Relaxed structures: amorphous Si66B29Ca5 oxide

A learned potential made each cell by melting and quenching, and DFT then relaxed it at 0 K.

A cell of the glass, with its volume free (B10Ca2O63Si23), relaxed in r2SCAN+rVV10:
98
Lattice="11.1877 0 0 0 11.1877 0 0 0 11.1877" pbc="T T T"
O 8.805 10.536 0.122
O 2.051 6.287 0.245
O 8.385 2.824 0.271
O 1.201 1.802 0.746
Si 6.922 3.491 0.684
O 10.565 4.457 0.802
Si 1.01 5.108 0.878
B 8.592 9.843 1.211
O 8.707 8.459 1.316
O 7.296 4.828 1.532
Si 4.825 1.422 1.614
O 6.017 2.573 1.621
O 0.352 6.376 1.79
O 1.67 4.099 2.047
O 3.443 2.139 2.098
Si 1.871 2.49 2.072
B 8.288 7.675 2.332
O 5.201 0.169 2.47
O 8.229 10.428 2.458
O 6.96 7.821 2.801
B 7.434 4.831 2.901
O 9.096 6.751 2.925
Si 10.734 6.652 3.101
O 1.043 1.783 3.278
O 8.308 1.715 3.373
B 6.154 6.868 3.407
Si 8.813 0.199 3.594
O 8.302 4.052 3.585
O 6.569 5.607 3.625
O 10.425 0.206 3.658
O 4.934 7.304 3.85
O 0.106 8.028 3.802
Ca 5.85 9.842 3.787
B 0.412 0.868 4.03
B 8.527 2.835 4.111
O 11.063 5.519 4.224
O 2.582 6.014 4.372
Si 3.92 6.668 5.009
B 10.924 8.598 4.965
O 8.085 10.741 4.955
Si 1.241 5.401 5.068
O 0.924 0.541 5.253
O 9.578 8.622 5.309
O 8.983 2.702 5.41
O 1.412 3.808 5.38
O 4.716 5.457 5.783
O 0.649 9.216 5.788
O 5.078 9.719 5.801
O 3.585 7.85 6.02
Si 8.839 9.836 6.099
O 7.086 4.293 6.238
Si 0.4 10.696 6.39
O 1.064 6.226 6.47
O 6.729 6.923 6.608
B 4.37 8.905 6.55
O 3.1 2.246 6.731
Si 8.403 3.487 6.697
Si 6.045 5.442 6.693
Si 1.715 3.11 6.788
O 9.98 10.798 6.758
O 5.751 2.01 7.188
O 7.879 9.223 7.237
O 0.571 2.083 7.338
O 9.473 4.504 7.335
Si 4.234 2 7.829
O 8.022 2.325 7.848
Si 7.439 7.755 7.821
O 1.15 11.018 7.798
O 1.845 4.255 7.911
O 4.311 8.948 7.947
Si 1.333 5.789 8.012
B 6.767 1.786 8.058
B 1.102 1.134 8.206
O 5.731 5.165 8.25
O 8.742 6.92 8.283
O 4.114 0.605 8.634
Si 9.573 5.575 8.566
O 11.115 5.944 8.8
O 2.451 6.61 8.804
O 4.222 3.16 8.945
O 6.441 7.909 9.071
O 6.611 1.042 9.232
Si 5.011 8.66 9.346
O 1.566 1.523 9.418
Si 5.093 4.388 9.513
Si 5.158 0.379 9.855
O 9.002 4.806 9.87
Ca 8.856 0.908 9.951
O 5.432 10.026 10.119
O 10.511 2.557 10.161
Si 3.122 6.533 10.291
O 6.281 3.815 10.436
O 4.202 5.333 10.409
O 4.037 7.879 10.375
Si 0.967 2.55 10.527
O 1.425 4.075 10.659
Si 9.641 3.759 10.925
O 4.708 1.132 11.177

A cell of the glass, with its volume free (B10Ca2O63Si23), relaxed in r2SCAN+rVV10:
98
Lattice="11.3454 0 0 0 11.3454 0 0 0 11.3454" pbc="T T T"
O 6.875 9.975 0.081
O 7.901 1.02 0.642
O 9.242 5.234 0.821
Si 3.076 5.91 0.841
O 1.655 0.279 0.903
O 3.513 7.515 0.888
O 10.255 7.459 1.018
Si 7.186 11.059 1.242
O 1.549 5.931 1.541
B 9.546 6.369 1.504
O 3.581 10.118 1.46
O 4.014 4.952 1.651
Si 2.894 0.169 1.949
O 5.85 0.273 1.938
O 3.85 1.485 1.948
Si 3.808 8.62 2.002
B 5.211 1.421 2.35
O 8.077 10.324 2.366
O 5.353 8.537 2.536
O 9.203 6.454 2.833
Si 1.222 5.909 3.114
O 5.678 2.36 3.163
O 2.889 8.436 3.378
Ca 3.949 3.855 3.48
O 2.495 11.322 3.503
O 0.59 4.472 3.578
O 0.248 7.091 3.665
O 2.679 5.976 3.943
Si 9.998 7.367 3.928
O 9.684 8.964 3.87
Si 8.343 9.876 3.879
Si 5.563 8.83 4.121
O 7.126 8.938 4.459
O 4.859 10.273 4.479
Si 3.19 7.392 4.617
Si 3.471 11.042 4.759
O 8.384 11.23 4.797
O 4.781 7.628 4.922
O 2.075 2.994 5.054
Si 0.74 3.96 5.119
Ca 6.481 2.556 5.229
O 3.88 1.164 5.425
O 9.506 6.872 5.381
O 10.952 3.065 5.748
O 4.817 4.133 5.684
O 2.582 10.245 5.846
O 8.335 3.214 5.948
O 0.979 5.256 6.031
O 2.408 7.478 6.017
Si 2.693 2.021 6.21
Si 8.497 0.113 6.411
Si 9.644 2.737 6.66
O 1.716 0.881 6.824
O 9.678 1.099 6.824
O 7.047 0.717 6.936
Si 1.346 6.588 6.864
Si 9.835 6.948 6.959
O 8.814 9.984 6.964
B 2.269 10.965 6.969
O 0.02 7.486 7.106
Si 4.579 3.866 7.245
O 3.241 2.92 7.416
O 9.764 5.455 7.515
O 5.839 2.891 7.69
O 8.775 7.821 7.816
B 8.368 9.115 7.9
Si 6.3 1.433 8.227
O 9.839 3.261 8.227
O 2.712 10.495 8.152
O 4.386 5.071 8.31
O 1.936 6.066 8.257
O 4.963 0.584 8.532
B 9.771 4.582 8.554
O 7.546 9.573 8.898
Si 3.309 6.006 9.103
O 3.834 7.534 9.111
Si 3.871 10.946 9.184
O 7.268 1.602 9.489
O 11.256 10.619 9.476
B 4.778 8.302 9.675
O 4.646 9.658 9.721
O 9.725 5.075 9.838
B 0.567 9.523 10.024
O 9.699 0.876 10.14
O 11.26 8.311 10.099
O 5.96 7.8 10.153
Si 7.194 8.841 10.327
B 10.222 10.991 10.303
O 3.115 0.352 10.408
Si 8.414 1.724 10.637
O 2.969 5.537 10.602
O 8.489 7.933 10.662
O 1.716 9.775 10.693
O 8.763 3.242 11.004
B 9.256 4.515 10.996
Si 9.969 8.411 11.1
B 2.124 11.043 11.079
O 9.811 10.064 11.274

A cell of the glass, with its volume free (B10Ca2O63Si23), relaxed in r2SCAN+rVV10:
98
Lattice="11.5804 0 0 0 11.5804 0 0 0 11.5804" pbc="T T T"
Si 7.284 2.19 0.245
O 8.058 0.731 0.339
O 1.726 10.668 0.462
Si 1.112 9.148 0.634
O 11.012 9.381 0.556
O 5.798 1.877 0.796
Si 4.951 0.489 1.017
O 8.091 3.285 1.076
O 8.572 9.984 1.456
O 6.068 10.975 1.484
Si 7.646 11.283 1.595
O 10.55 0.05 1.833
Si 10.16 10.059 1.762
O 0.087 2.067 2.016
O 0.24 4.676 2.109
O 3.915 0.938 2.161
O 1.342 8.693 2.201
B 10.769 5.532 2.277
O 11.004 6.871 2.295
B 0.003 0.763 2.38
O 2.439 3.167 2.402
O 9.464 5.12 2.394
Si 8.447 3.898 2.525
Si 0.852 3.318 2.701
O 7.936 0.409 3.012
Si 3.459 2.147 3.146
Si 0.097 8.126 3.069
O 10.518 9.275 3.125
O 7.025 4.282 3.225
O 0.831 0.141 3.261
O 9.119 2.729 3.451
O 4.667 3.051 3.709
B 1.931 0.181 4.073
Si 8.278 1.517 4.12
O 2.688 1.315 4.31
O 0.655 3.262 4.309
Si 6.101 3.471 4.294
O 0.462 7.759 4.599
O 6.885 2.099 4.696
O 2.245 10.601 4.683
O 11.285 5.551 4.968
O 9.122 0.889 5.336
B 11.445 6.838 5.399
O 4.452 10.062 5.353
O 6.835 9.877 5.453
Si 0.276 4.155 5.582
O 5.959 4.378 5.622
B 3.123 10.274 5.673
B 5.64 10.494 5.849
O 9.131 8.558 6.124
O 10.756 3.34 6.428
O 1.531 4.523 6.53
Si 7.972 9.615 6.568
B 9.015 0.651 6.663
O 10.982 7.153 6.652
O 5.741 11.523 6.739
O 8.282 3.981 6.862
O 2.589 10.098 6.91
Si 6.722 4.393 7.042
B 9.84 7.781 7.022
O 8.742 10.974 7.132
Si 9.567 3.224 7.5
O 9.212 1.598 7.648
O 6.599 5.861 7.714
O 7.286 9.036 7.911
O 6.02 3.317 8.036
Si 1.804 4.551 8.141
O 9.447 7.616 8.329
Si 5.247 11.495 8.312
O 3.958 0.938 8.39
O 2.73 7.995 8.376
Si 3.101 9.577 8.364
O 2.34 3.075 8.532
O 2.978 5.619 8.459
O 4.658 9.968 8.509
B 3.454 6.879 8.681
O 0.462 4.92 8.926
O 9.966 3.732 8.956
Si 8.175 8.391 9.119
Si 6.131 6.302 9.224
O 4.721 7.065 9.16
O 6.422 0.241 9.294
Si 3.249 2.035 9.346
B 10.773 4.763 9.523
Ca 8.482 0.019 9.601
Si 5.877 3.412 9.648
O 2.336 10.362 9.552
O 7.256 7.28 9.846
O 8.919 9.434 10.042
O 4.449 2.829 10.111
O 5.996 4.959 10.115
O 7.177 2.663 10.297
O 2.276 1.257 10.413
Ca 10.899 7.64 10.409
O 10.364 5.548 10.482
Si 2.609 11.298 10.845
O 1.37 8.086 11.098
O 4.159 11.394 11.366

A cell of the glass, with its volume free (B10CaO62Si23), relaxed in r2SCAN+rVV10:
96
Lattice="11.1292 0 0 0 11.1292 0 0 0 11.1292" pbc="T T T"
O 3.816 5.266 0.126
B 4.1 3.912 0.168
Si 2.64 0.188 0.269
O 5.674 0.775 0.266
B 8.585 1.941 0.52
O 10.37 8.983 0.456
O 9.146 0.722 0.806
O 1.301 10.62 0.795
O 0.404 6.231 1.139
O 4.826 3.285 1.153
O 3.332 1.117 1.411
Si 4.873 1.665 1.394
O 7.83 2.638 1.43
Si 0.197 9.703 1.539
B 9.193 0.142 2.056
O 8.634 5.021 2.33
O 0.87 8.516 2.407
O 10.328 10.606 2.446
Si 0.49 6.935 2.605
Si 8.39 3.444 2.707
O 5.611 1.296 2.763
O 8.131 0.195 2.886
O 7.757 7.659 2.913
O 6.071 9.742 2.86
O 9.73 2.612 3.169
Si 6.576 0.123 3.282
Si 8.651 6.342 3.3
O 10.176 6.859 3.349
O 1.601 6.175 3.457
Si 6.58 8.443 3.724
O 7.317 3.386 3.905
O 5.429 7.384 4.081
O 0.958 2.465 4.251
Si 10.515 2.443 4.592
O 8.01 5.822 4.699
O 6.522 0.279 4.889
B 2.056 2.922 4.941
O 5.531 4.91 5.015
Si 1.967 5.813 5.017
O 2.338 4.223 5.056
Si 7.088 4.499 5.062
O 6.991 9.083 5.176
O 10.22 0.98 5.338
Si 4.961 6.404 5.283
O 3.387 6.525 5.337
O 10.063 3.711 5.478
O 2.871 1.976 5.568
B 6.573 10.299 5.668
O 0.913 6.335 6.044
O 7.634 3.968 6.473
O 0.514 9.954 6.475
Si 10.374 11.003 6.503
O 9.095 9.984 6.649
Si 9.23 4.206 6.833
O 5.545 6.773 6.769
O 6.074 10.441 6.919
Si 2.5 1.548 7.069
O 1.046 2.252 7.334
Ca 10.778 7.333 7.345
B 1.609 10.014 7.336
O 2.456 11.061 7.296
O 9.521 5.632 7.402
O 9.617 3.006 7.861
O 10.446 0.541 7.996
B 6.314 10.944 8.141
O 3.476 2.16 8.194
Si 4.857 6.879 8.206
O 3.992 8.284 8.217
Si 8.506 9.792 8.159
Si 10.861 2.093 8.264
O 7.45 8.568 8.33
O 1.72 8.979 8.261
O 3.802 5.69 8.604
O 7.631 11.093 8.602
B 2.787 8.303 8.852
O 5.264 11.116 8.98
O 9.759 9.224 9.056
B 3.183 2.13 9.524
O 5.908 6.9 9.458
O 0.04 2.539 9.789
Si 6.925 8.093 9.806
O 10.675 6.951 9.899
O 1.49 5.193 10.026
Si 2.958 5.882 9.989
O 2.584 7.502 9.967
O 2.43 1.107 10.068
O 3.632 3.167 10.262
B 10.095 3.211 10.343
Si 9.754 8.216 10.349
O 8.908 2.547 10.481
Si 5.249 10.599 10.514
O 6.21 9.303 10.628
O 8.249 7.697 10.657
O 10.218 4.48 10.817
Si 0.146 5.692 10.778
O 3.736 10.185 10.949

A cell of the glass, with its volume free (B10Ca2O63Si23), relaxed in r2SCAN+rVV10:
98
Lattice="11.2964 0 0 0 11.2964 0 0 0 11.2964" pbc="T T T"
B 3.402 0.039 0.018
O 2.209 5.898 0.003
Si 2.636 7.499 0.134
Si 8.231 0.712 0.201
O 7.149 1.918 0.22
O 8.484 7.698 0.325
O 4.372 2.723 0.527
O 3.753 10.254 0.464
O 0.684 10.749 0.621
Si 7.42 3.41 0.808
O 7.518 10.758 0.938
O 9.571 1.191 1.017
B 4.704 3.786 1.431
B 9.874 2.456 1.483
O 6.095 4.044 1.457
O 10.02 9.454 1.629
O 2.991 7.705 1.705
Si 8.986 8.212 1.768
O 11.05 2.946 1.874
O 8.698 3.25 1.859
Ca 1.541 4.572 2.03
Si 0.055 10.271 2.037
O 3.742 4.367 2.106
O 9.744 7.042 2.542
Si 7.334 10.359 2.508
O 7.733 8.794 2.627
O 1.088 9.259 2.763
Si 2.499 8.517 3.035
O 10.975 0.184 3.076
O 5.864 10.59 3.079
O 8.308 0.01 3.399
O 0.111 5.383 3.626
O 3.533 9.62 3.579
Ca 10.018 3.583 3.832
Si 10.212 6.409 3.965
Si 9.731 0.108 4.134
O 2.262 7.43 4.234
Si 4.709 10.534 4.184
O 4.176 0.743 4.461
O 8.974 5.496 4.48
O 10.025 10.089 4.965
O 9.626 1.452 5.075
O 10.426 7.542 5.098
O 5.198 2.727 5.292
B 4.288 1.726 5.408
O 7.122 4.52 5.473
O 5.214 9.916 5.621
B 8.45 5.003 5.745
Si 2.043 7.72 5.822
Si 10.703 8.937 5.84
O 1.021 8.983 5.98
O 9.374 3.758 6.062
Si 6.323 3.388 6.25
Si 8.98 2.236 6.419
O 3.442 1.759 6.49
O 3.43 8.188 6.493
O 7.367 2.156 6.594
O 1.489 6.447 6.687
O 8.536 5.948 6.817
Si 4.251 9.521 6.881
O 3.238 10.752 7.101
B 2.843 0.744 7.175
O 3.436 5.205 7.157
O 10.081 9.278 7.286
B 2.184 5.621 7.529
O 5.729 4.023 7.642
O 9.641 1.58 7.726
O 1.795 1.106 7.978
Si 4.706 5.141 8.181
O 4.964 9.215 8.301
Si 8.935 6.026 8.351
O 5.246 6.649 8.375
O 10.132 7.104 8.653
O 1.683 5.246 8.775
Si 9.846 8.703 8.761
O 9.4 4.579 8.887
B 1.214 0.392 8.977
Si 9.86 1.383 9.313
Si 4.989 7.948 9.32
O 8.327 8.948 9.256
O 7.738 6.467 9.355
O 0.051 0.836 9.524
O 1.742 10.52 9.489
O 4.108 4.73 9.651
O 10.718 9.445 9.871
O 8.739 0.399 9.979
B 9.021 3.905 9.994
Si 2.553 4.832 10.094
O 9.715 2.74 10.187
O 3.654 7.716 10.205
Si 7.675 7.824 10.229
O 6.125 8.174 10.442
Si 0.795 9.787 10.605
O 2.945 1.169 10.839
O 2.246 3.402 10.826
O 8.044 4.293 10.87
O 1.332 8.356 11.092
B 3.227 2.486 11.189

A cell of the glass, with its volume free (B10Ca2O63Si23), relaxed in r2SCAN+rVV10:
98
Lattice="11.2659 0 0 0 11.2659 0 0 0 11.2659" pbc="T T T"
O 7.3 8.909 0.061
O 9.547 10.193 0.178
Si 1.336 6.512 0.369
O 2.769 5.736 0.526
Si 0.255 2.517 0.595
O 1.595 8.084 0.623
O 11.188 0.929 0.74
O 2.7 10.173 0.727
Si 6.262 7.923 0.802
O 1.674 2.973 1.124
O 5.026 4.333 1.091
Si 10.201 4.964 1.225
O 7.119 6.668 1.347
B 2.496 8.919 1.258
O 10.404 3.376 1.415
O 0.302 5.835 1.425
Si 3.681 5.292 1.792
O 3.509 1.867 1.994
O 5.52 8.65 2.039
B 5.891 3.669 2.182
B 2.502 2.822 2.284
O 9.172 5.437 2.358
O 3.108 8.526 2.39
O 5.737 2.4 2.532
O 4.413 6.5 2.524
Si 7.65 5.844 2.62
B 4.584 1.582 2.75
O 3.074 4.151 2.708
O 6.77 4.484 2.759
B 4.363 7.958 2.751
O 1.76 2.34 3.531
O 4.616 0.608 3.679
Ca 6.073 10.219 3.681
O 7.603 6.682 3.99
O 4.633 8.277 4.161
O 7.765 0.023 4.403
O 1.176 4.81 4.69
Si 1.201 3.203 4.757
Ca 2.77 0.599 5.073
O 11.012 2.635 5.139
B 7.759 6.724 5.348
O 2.691 6.824 5.361
Si 3.605 8.146 5.402
O 2.701 9.504 5.484
Si 7.848 0.756 5.78
O 8.577 2.211 5.896
Si 1.575 5.814 5.909
O 8.968 6.94 5.947
O 2.201 2.766 6.039
O 6.63 6.63 6.119
Si 9.934 2.947 6.299
O 6.308 1.019 6.39
O 9.69 4.54 6.406
O 0.231 6.541 6.423
O 4.57 8.165 6.702
Si 10.005 6.064 6.83
B 2.11 9.834 6.783
O 6.993 9.047 7.047
O 1.832 11.086 6.979
O 8.575 11.114 6.965
O 2.135 4.876 7.13
Si 6.057 7.74 7.14
B 2.293 3.52 7.216
O 2.052 8.683 7.6
O 10.588 2.5 7.719
Si 5.993 1.129 7.972
Si 7.738 10.17 7.961
O 4.398 1.176 8.184
O 2.527 2.946 8.417
O 9.832 6.217 8.441
O 6.668 2.466 8.589
O 5.965 7.166 8.641
B 2.81 8.505 8.715
O 6.606 11.083 8.715
O 3.324 7.265 9.045
O 8.618 9.434 9.069
Si 3.399 1.884 9.253
Si 10.197 2.286 9.264
O 3.125 9.566 9.517
O 10.032 0.72 9.619
B 7.433 3 9.588
O 8.772 2.992 9.561
Si 4.744 6.788 9.641
O 4.755 5.181 9.82
Si 10.26 6.384 9.989
O 2.56 0.819 10.1
O 0.623 6.397 10.169
O 0.069 2.88 10.263
O 0.669 10.301 10.295
O 4.296 2.674 10.357
Si 2.259 10.543 10.464
O 6.783 3.621 10.643
O 9.63 7.716 10.643
Si 8.752 9.05 10.628
Si 5.196 3.932 10.706
Si 10.691 11.165 10.855
O 9.678 5.224 10.967
O 5.091 7.453 11.064
